Relaxed structures: Pm-3m TiRu(110) on C2/m Al2O3(100)

6 cells of TiRu(110) on 5 of Al2O3(100), with [001] along [011]; the film is strained by +3.5% and −1.2% in the plane and +0.0% along its normal. The learned potential PET-MAD placed the film on the substrate, for up to three pairs of terminations. DFT then relaxed up to 6 Å on each side of the interface, with the rest of the substrate held and the rest of the film rigid, and the same atoms of each slab alone.

The strained slab of Pm-3m TiRu(110) alone (36 Ru and 36 Ti atoms), relaxed in r2SCAN+rVV10:
72
Lattice="2.9028 5.6097 0 -11.6114 5.6097 0 0 0 24" pbc="T T F"
Ti -0.804 2.855 6.614
Ti -4.675 4.727 6.614
Ti 0.647 5.663 6.613
Ti -8.545 6.597 6.614
Ti -3.224 7.529 6.614
Ti -7.094 9.402 6.614
Ru -3.47 2.391 6.773
Ru -7.343 4.263 6.772
Ru -2.022 5.198 6.772
Ru -11.214 6.133 6.772
Ru -5.89 7.067 6.772
Ru -9.761 8.938 6.773
Ti -2.744 3.791 8.743
Ti -6.614 5.662 8.743
Ti -1.292 6.597 8.743
Ti -10.484 7.531 8.743
Ti -5.162 8.466 8.743
Ti -9.034 10.336 8.743
Ru -1.533 1.455 8.791
Ru -5.404 3.324 8.79
Ru -0.083 4.259 8.79
Ru -9.275 5.194 8.791
Ru -3.953 6.129 8.791
Ru -7.823 7.999 8.791
Ru -3.469 2.39 10.936
Ti -0.809 2.858 10.927
Ru -7.34 4.26 10.936
Ti -4.68 4.727 10.928
Ru -2.018 5.195 10.936
Ti 0.642 5.663 10.928
Ru -11.21 6.13 10.936
Ti -8.55 6.598 10.928
Ru -5.888 7.064 10.936
Ti -3.229 7.532 10.928
Ru -9.759 8.934 10.935
Ti -7.099 9.403 10.928
Ru -1.532 1.455 13.058
Ru -5.403 3.325 13.058
Ti -2.746 3.793 13.079
Ru -0.081 4.26 13.058
Ru -9.273 5.195 13.058
Ti -6.616 5.663 13.079
Ru -3.951 6.13 13.058
Ti -1.295 6.598 13.079
Ti -10.487 7.533 13.079
Ru -7.822 8 13.058
Ti -5.165 8.468 13.079
Ti -9.035 10.337 13.079
Ru -3.468 2.39 15.218
Ru -7.339 4.26 15.218
Ru -2.017 5.195 15.218
Ru -11.209 6.13 15.218
Ru -5.887 7.065 15.218
Ru -9.758 8.935 15.218
Ti -0.807 2.864 15.286
Ti -4.678 4.734 15.286
Ti 0.644 5.669 15.286
Ti -8.548 6.604 15.286
Ti -3.226 7.539 15.286
Ti -7.097 9.409 15.286
Ru -1.529 1.458 17.247
Ru -5.399 3.328 17.247
Ru -0.077 4.263 17.247
Ru -9.27 5.198 17.247
Ru -3.948 6.133 17.247
Ru -7.819 8.002 17.247
Ti -2.743 3.798 17.401
Ti -6.614 5.668 17.401
Ti -1.292 6.602 17.401
Ti -10.484 7.537 17.401
Ti -5.162 8.472 17.401
Ti -9.033 10.342 17.401
